Relaxed surfaces of Y2CdGe2 (P4/mbm)

Miller indices refer to the conventional cell with roughly a = 7.3 Å, c = 4.2 Å. A slab's termination, or an adsorbate's site, needn't be the most stable one. Unless it was free, the lattice is the bulk crystal's, which may come from another functional.

A (100) slab (8 Cd, 16 Ge and 16 Y atoms), relaxed in r2SCAN:
40
Lattice="4.1984 0 0 0 14.5928 0 0 0 29.8928" pbc="T T F"
Cd 2.099 11.171 7.755
Ge 2.099 6.663 8.636
Ge 2.099 13.869 8.575
Y 0 8.614 8.937
Y 0 1.156 9.03
Y 0 5.058 9.896
Y 0 12.283 9.961
Ge 2.099 2.819 10.277
Ge 2.099 10.046 10.498
Cd 2.099 7.306 11.297
Cd 2.099 14.586 11.295
Ge 2.099 4.514 12.143
Ge 2.099 11.842 12.224
Y 0 2.37 12.569
Y 0 9.682 12.634
Y 0 5.984 13.644
Y 0 13.289 13.659
Ge 2.099 0.876 14.043
Ge 2.099 8.164 14.053
Cd 2.099 3.632 14.916
Cd 2.099 10.961 14.976
Ge 2.099 6.429 15.839
Ge 2.099 13.717 15.85
Y 0 1.304 16.234
Y 0 8.609 16.249
Y 0 4.911 17.259
Y 0 12.223 17.323
Ge 2.099 2.751 17.669
Ge 2.099 10.079 17.75
Cd 2.099 0.007 18.598
Cd 2.099 7.287 18.595
Ge 2.099 4.546 19.395
Ge 2.099 11.774 19.616
Y 0 2.31 19.932
Y 0 9.535 19.997
Y 0 13.436 20.863
Y 0 5.979 20.955
Ge 2.099 0.724 21.318
Ge 2.099 7.93 21.257
Cd 2.099 3.422 22.137

A (100) slab (4 Cd, 8 Ge and 8 Y atoms), relaxed in r2SCAN with the first 7 atoms held:
20
Lattice="4.1984 0 0 0 7.2964 0 0 0 29.0099" pbc="T T F"
Ge 2.099 4.531 12.181
Y 0 2.343 12.604
Y 0 5.991 13.641
Ge 2.099 0.883 14.063
Cd 2.099 3.648 14.946
Ge 2.099 6.413 15.829
Y 0 1.306 16.252
Cd 2.099 3.913 7.717
Ge 2.099 6.625 8.546
Y 0 1.286 8.882
Y 0 5.023 9.917
Ge 2.099 2.738 10.447
Cd 2.099 7.279 11.256
Y 0 4.912 17.287
Ge 2.099 2.773 17.719
Cd 2.099 7.279 18.573
Ge 2.099 4.484 19.572
Y 0 2.28 19.951
Y 0 6.109 20.834
Ge 2.099 0.699 21.244

A (310) slab (10 Cd, 20 Ge and 20 Y atoms), relaxed in r2SCAN:
50
Lattice="4.1984 0 0 0 23.0732 0 0 0 25.7198" pbc="T T F"
Ge 2.099 20.66 7.803
Y 0 13.681 7.905
Y 0 9.595 8.115
Ge 2.099 1.813 8.173
Cd 2.099 16.13 8.221
Ge 2.099 7.634 8.263
Cd 2.099 4.744 8.362
Y 0 22.666 8.36
Ge 2.099 11.674 8.589
Y 0 18.843 8.64
Ge 2.099 13.81 9.986
Y 0 2.855 10.134
Y 0 6.62 10.101
Ge 2.099 0.693 10.428
Ge 2.099 17.881 10.531
Cd 2.099 20.846 10.495
Cd 2.099 9.207 10.62
Y 0 15.675 10.924
Y 0 11.869 11.039
Ge 2.099 4.656 11.271
Y 0 22.816 12.307
Ge 2.099 6.86 12.417
Y 0 18.951 12.485
Ge 2.099 16.755 12.823
Cd 2.099 2.307 12.86
Ge 2.099 10.933 12.897
Cd 2.099 13.844 12.86
Y 0 8.737 13.235
Ge 2.099 20.828 13.303
Y 0 4.872 13.413
Ge 2.099 23.031 14.449
Y 0 15.819 14.681
Y 0 12.012 14.796
Cd 2.099 18.481 15.1
Cd 2.099 6.842 15.225
Ge 2.099 9.807 15.189
Ge 2.099 3.922 15.292
Y 0 1.759 15.586
Y 0 21.068 15.619
Ge 2.099 13.878 15.734
Y 0 8.844 17.08
Ge 2.099 16.014 17.131
Y 0 5.022 17.36
Cd 2.099 22.944 17.358
Ge 2.099 2.802 17.547
Cd 2.099 11.558 17.498
Ge 2.099 20.054 17.456
Y 0 18.093 17.605
Y 0 14.007 17.815
Ge 2.099 7.028 17.916

A (110) slab (6 Cd, 12 Ge and 12 Y atoms), relaxed in r2SCAN:
30
Lattice="4.1984 0 0 0 10.3187 0 0 0 30.778" pbc="T T F"
Cd 2.099 10.276 7.704
Y 0 2.345 8.439
Ge 2.099 7.709 8.959
Ge 2.099 3.832 9.932
Y 0 5.936 10.144
Y 0 9.528 10.206
Ge 2.099 1.349 10.33
Ge 2.099 7.769 11.479
Y 0 2.624 12.063
Cd 2.099 5.197 12.737
Cd 2.099 0.015 12.815
Y 0 7.763 13.553
Ge 2.099 2.636 14.136
Y 0 0.783 15.389
Y 0 4.477 15.389
Ge 2.099 6.528 15.389
Ge 2.099 9.036 15.389
Ge 2.099 2.636 16.642
Y 0 7.763 17.225
Cd 2.099 0.015 17.963
Cd 2.099 5.197 18.041
Y 0 2.624 18.715
Ge 2.099 7.769 19.299
Ge 2.099 1.349 20.448
Y 0 5.936 20.634
Y 0 9.528 20.572
Ge 2.099 3.832 20.846
Ge 2.099 7.709 21.819
Y 0 2.345 22.339
Cd 2.099 10.276 23.074

A (210) slab (16 Cd, 32 Ge and 32 Y atoms), relaxed in r2SCAN:
80
Lattice="4.1984 0 0 0 32.6305 0 0 0 28.3522" pbc="T T F"
Cd 2.099 31.096 7.765
Ge 2.099 11.761 8.121
Ge 2.099 28.223 8.086
Ge 2.099 24.031 8.197
Ge 2.099 7.557 8.285
Y 0 26.081 8.52
Y 0 9.611 8.559
Y 0 17.186 9.18
Cd 2.099 19.644 9.206
Y 0 0.677 9.253
Cd 2.099 3.242 9.336
Y 0 22.366 9.281
Y 0 5.934 9.415
Y 0 13.165 9.733
Y 0 29.54 9.816
Ge 2.099 15.29 10.095
Ge 2.099 11.01 10.459
Ge 2.099 27.443 10.478
Ge 2.099 31.529 10.628
Cd 2.099 8.174 10.939
Cd 2.099 24.586 10.857
Ge 2.099 17.554 11.25
Ge 2.099 21.674 11.276
Ge 2.099 1.243 11.387
Ge 2.099 5.299 11.44
Y 0 19.525 11.939
Y 0 3.175 12.107
Y 0 10.401 12.439
Cd 2.099 13.087 12.406
Y 0 26.753 12.444
Y 0 15.741 12.501
Cd 2.099 29.392 12.56
Y 0 32.049 12.733
Y 0 22.975 13.089
Y 0 6.619 13.214
Ge 2.099 20.835 13.663
Ge 2.099 24.931 13.724
Ge 2.099 8.594 13.785
Ge 2.099 4.494 13.861
Cd 2.099 17.942 14.081
Cd 2.099 1.636 14.271
Ge 2.099 15.084 14.491
Ge 2.099 10.984 14.567
Ge 2.099 27.277 14.628
Ge 2.099 31.374 14.689
Y 0 12.959 15.138
Y 0 29.233 15.263
Y 0 20.16 15.619
Cd 2.099 22.817 15.792
Y 0 3.837 15.851
Cd 2.099 6.491 15.946
Y 0 9.177 15.913
Y 0 25.455 15.908
Y 0 16.404 16.245
Y 0 0.053 16.413
Ge 2.099 14.279 16.913
Ge 2.099 18.335 16.965
Ge 2.099 2.024 17.102
Ge 2.099 30.535 17.076
Cd 2.099 11.405 17.413
Cd 2.099 27.623 17.495
Ge 2.099 20.68 17.724
Ge 2.099 8.568 17.893
Ge 2.099 24.766 17.874
Ge 2.099 4.288 18.257
Y 0 22.668 18.536
Y 0 6.413 18.619
Y 0 13.644 18.937
Cd 2.099 16.336 19.017
Y 0 18.901 19.099
Y 0 29.843 19.072
Cd 2.099 32.565 19.146
Y 0 2.392 19.172
Y 0 9.967 19.794
Y 0 26.128 19.832
Ge 2.099 12.021 20.067
Ge 2.099 7.817 20.231
Ge 2.099 28.177 20.155
Ge 2.099 23.986 20.266
Cd 2.099 21.113 20.587

A (211) slab (16 Cd, 32 Ge and 32 Y atoms), relaxed in r2SCAN:
80
Lattice="11.1241 0 0 -4.7858 15.5975 0 0 0 25.6056" pbc="T T F"
Cd 1.887 0.588 8.095
Ge -1.243 7.595 8.412
Ge 1.917 15.381 8.405
Ge -2.516 11.627 8.549
Ge 5.404 3.828 8.561
Y 1.678 7.306 8.648
Y 4.795 15.064 8.65
Y 7.254 6.238 8.893
Y -0.667 14.008 8.851
Ge -3.808 13.694 9.027
Ge -0.297 2.155 9.089
Y 2.446 3.572 9.13
Ge 4.188 5.927 9.129
Ge 2.918 9.954 9.127
Y 5.588 11.296 9.073
Cd -0.543 5.007 9.203
Cd 2.584 12.771 9.169
Y 7.809 2.462 9.415
Y -0.143 10.251 9.419
Cd 7.894 9.19 9.877
Cd 4.859 1.422 10.081
Y 4.833 8.217 10.924
Y 1.607 0.362 11.114
Ge 9.784 0.925 11.165
Ge 8.527 4.762 11.175
Ge 1.84 8.745 11.151
Ge 0.573 12.579 11.168
Y -0.753 7.246 11.451
Cd 5.565 13.664 11.538
Y 2.407 15.042 11.454
Y 5.484 4.446 11.594
Cd 2.492 5.879 11.601
Y -2.463 12.252 11.552
Ge 7.315 6.877 11.807
Ge 6.119 10.807 11.846
Ge -0.632 14.683 11.788
Ge 2.934 2.997 11.895
Y -0.069 3.508 12.037
Y 3.112 11.325 12.033
Cd 7.942 2.434 12.827
Cd -0.051 10.227 12.779
Y 4.778 1.336 13.573
Y 7.96 9.153 13.568
Ge 4.956 9.664 13.71
Ge 1.772 1.854 13.76
Ge 0.576 5.784 13.799
Ge 3.737 13.575 13.818
Cd 5.399 6.782 14.005
Y 2.407 8.214 14.012
Y 10.353 0.408 14.054
Cd -2.46 14.595 14.068
Y 8.644 5.415 14.154
Y 0.698 13.216 14.151
Ge 7.318 0.081 14.438
Ge -0.637 7.899 14.43
Ge -1.894 11.735 14.441
Ge 6.05 3.915 14.454
Y 6.284 12.298 14.492
Y 3.058 4.443 14.681
Cd 3.031 11.239 15.524
Cd -0.003 3.47 15.729
Y 8.034 2.41 16.187
Y 0.081 10.198 16.191
Cd 8.434 7.653 16.402
Cd 0.521 15.487 16.436
Y 2.303 1.365 16.533
Ge 4.973 2.707 16.479
Ge 3.703 6.734 16.476
Y 5.445 9.089 16.475
Ge -2.936 10.506 16.517
Ge -4.211 14.564 16.579
Y 0.637 6.423 16.713
Y 3.772 14.25 16.755
Y 6.213 5.355 16.958
Ge 2.487 8.833 17.044
Y -1.689 13.195 16.956
Ge 10.407 1.033 17.057
Ge 9.134 5.065 17.194
Ge 1.188 12.877 17.201
Cd 6.004 12.073 17.51

A (201) slab (8 Cd, 16 Ge and 16 Y atoms), relaxed in r2SCAN:
40
Lattice="7.2964 0 0 0 11.1241 0 0 0 24.8943" pbc="T T F"
Ge 4.61 5.378 7.595
Ge 6.334 10.94 7.595
Y 4.969 2.361 7.987
Y 5.976 7.923 7.987
Cd 7.262 4.975 8.501
Cd 3.682 10.537 8.501
Y 1.256 1.585 8.762
Ge 2.711 4.14 8.755
Y 2.392 7.147 8.762
Ge 0.937 9.702 8.755
Ge 6.436 2.977 10.382
Ge 4.509 8.539 10.382
Y 4.913 5.486 10.71
Y 6.032 11.048 10.71
Cd 3.619 2.424 11.076
Cd 0.03 7.986 11.076
Y 1.32 4.791 11.47
Y 2.328 10.353 11.47
Ge 0.868 1.773 11.747
Ge 2.78 7.335 11.747
Ge 4.516 0.556 13.148
Ge 6.428 6.118 13.148
Y 5.976 3.1 13.424
Y 4.968 8.662 13.424
Cd 3.678 5.467 13.818
Cd 7.267 11.029 13.818
Y 2.384 2.405 14.185
Y 1.265 7.967 14.185
Ge 0.861 4.913 14.512
Ge 2.787 10.476 14.512
Y 4.904 0.744 16.132
Ge 4.585 3.751 16.139
Y 6.04 6.306 16.132
Ge 6.36 9.313 16.139
Cd 0.034 2.916 16.393
Cd 3.614 8.478 16.393
Y 2.328 5.53 16.907
Y 1.321 11.092 16.907
Ge 2.686 2.513 17.299
Ge 0.962 8.075 17.299

A (301) slab (20 Cd, 40 Ge and 40 Y atoms), relaxed in r2SCAN:
100
Lattice="14.5561 0 0 0 14.5928 0 0 0 25.8226" pbc="T T F"
Ge 11.37 0.935 7.933
Ge 11.385 8.266 7.916
Y 13.814 2.423 7.98
Y 13.863 9.714 7.971
Cd 3.989 12.644 8.118
Ge 1.337 11.687 8.319
Ge 1.214 4.394 8.436
Y 13.374 6.014 8.745
Y 13.401 13.327 8.717
Y 8.454 1.32 8.808
Y 8.49 8.642 8.803
Cd 11.061 10.945 8.818
Ge 5.945 2.769 8.902
Cd 11.027 3.618 8.864
Ge 5.847 10.032 8.861
Ge 10.379 6.398 9.296
Ge 10.371 13.666 9.291
Cd 5.577 0.026 9.673
Y 3.008 2.451 9.695
Y 7.896 4.913 9.747
Y 7.846 12.222 9.716
Y 2.978 9.727 9.809
Cd 5.744 7.335 9.936
Ge 0.476 0.87 9.995
Ge 0.487 8.149 9.995
Ge 4.999 4.581 10.377
Ge 4.991 11.722 10.634
Y 2.414 5.933 10.695
Y 2.415 13.295 10.725
Y 12.064 1.245 10.942
Cd 0.076 3.658 10.874
Y 12.068 8.561 10.928
Cd 0.11 10.956 10.859
Ge 9.521 2.754 11.096
Ge 9.523 10.088 11.062
Ge 14.091 6.452 11.627
Ge 14.093 13.739 11.59
Y 11.528 4.957 11.777
Y 11.554 12.248 11.781
Y 6.596 2.345 11.902
Cd 9.117 7.281 11.856
Cd 9.147 14.551 11.861
Y 6.616 9.647 11.979
Ge 4.06 0.884 12.074
Ge 4.06 8.135 12.115
Ge 8.624 4.495 12.648
Ge 8.634 11.816 12.617
Y 6.075 13.3 12.83
Cd 3.621 3.648 12.911
Y 6.067 5.958 12.866
Cd 3.621 10.945 12.911
Y 1.174 1.339 12.956
Y 1.166 8.589 12.993
Ge 13.173 2.802 13.175
Ge 13.164 10.074 13.206
Ge 3.181 6.412 13.749
Ge 3.181 13.754 13.708
Y 0.625 12.242 13.843
Y 0.645 4.951 13.92
Cd 12.68 0.015 13.967
Y 10.269 2.339 14.046
Cd 12.651 7.338 13.961
Y 10.243 9.641 14.042
Ge 7.706 0.845 14.195
Ge 7.704 8.15 14.233
Ge 12.276 4.542 14.727
Ge 12.274 11.801 14.761
Cd 7.165 3.638 14.949
Y 9.734 6.051 14.881
Y 9.73 13.328 14.895
Cd 7.131 10.934 14.964
Y 4.827 1.363 15.127
Y 4.826 8.595 15.098
Ge 2.251 10.167 15.189
Ge 2.242 2.716 15.446
Ge 6.765 6.426 15.827
Ge 6.755 13.741 15.827
Cd 1.498 14.554 15.887
Y 4.263 12.162 16.014
Y 13.901 2.384 16.076
Y 4.234 4.846 16.127
Cd 1.664 7.27 16.149
Y 13.952 9.667 16.106
Ge 11.418 0.898 16.527
Ge 11.426 8.224 16.532
Ge 1.296 4.528 16.921
Cd 10.77 3.679 16.958
Y 13.343 5.977 17.015
Cd 10.736 10.944 17.004
Ge 1.395 11.857 16.961
Y 13.307 13.247 17.02
Y 8.423 1.282 17.077
Y 8.396 8.562 17.105
Ge 6.027 2.903 17.387
Ge 5.904 10.202 17.503
Cd 3.252 9.246 17.705
Y 7.983 4.873 17.842
Ge 10.428 6.362 17.889
Y 7.934 12.175 17.851
Ge 10.412 13.623 17.907

A (221) slab (10 Cd, 20 Ge and 20 Y atoms), relaxed in r2SCAN with the first 19 atoms held:
50
Lattice="10.3187 0 0 5.1593 9.8553 0 0 0 25.6999" pbc="T T F"
Ge 7.739 6.939 11.386
Y 5.893 9.381 11.421
Y 9.585 9.381 11.421
Ge 2.58 1.968 11.456
Y 7.739 4.069 12.046
Ge 6.49 1.314 12.52
Ge 8.988 1.314 12.52
Cd 5.159 6.242 12.52
Cd 10.319 6.242 12.52
Y 12.898 8.414 12.994
Ge 2.58 0.661 13.584
Y 4.426 3.103 13.619
Y 11.052 3.103 13.619
Ge 12.898 5.545 13.654
Y 7.739 7.647 14.244
Ge 6.49 4.891 14.718
Ge 8.988 4.891 14.718
Cd 5.159 9.819 14.718
Cd 10.319 9.819 14.718
Y 12.898 6.722 7.81
Ge 3.819 4.063 8.093
Ge 11.659 4.063 8.093
Cd 5.124 9.093 8.279
Cd 10.354 9.093 8.279
Y 2.58 1.386 8.629
Ge 7.739 3.449 9.094
Ge 7.739 8.183 9.124
Y 5.922 5.753 9.24
Y 9.556 5.753 9.24
Y 7.739 0.584 9.754
Cd 5.235 2.714 10.179
Cd 10.243 2.714 10.179
Ge 11.652 7.596 10.325
Ge 14.145 7.596 10.325
Y 2.58 4.86 10.844
Y 7.739 2.135 15.125
Ge 12.898 9.139 15.794
Ge 2.58 4.25 15.91
Y 4.392 6.692 15.904
Y 11.086 6.692 15.904
Y 2.58 1.307 16.409
Cd 5.232 3.321 16.791
Cd 10.246 3.321 16.791
Ge 6.497 8.484 17.044
Ge 8.981 8.484 17.044
Y 7.739 5.653 17.296
Y 6.01 0.395 17.883
Y 9.468 0.395 17.883
Ge 12.898 7.917 17.969
Ge 7.739 2.833 18.18
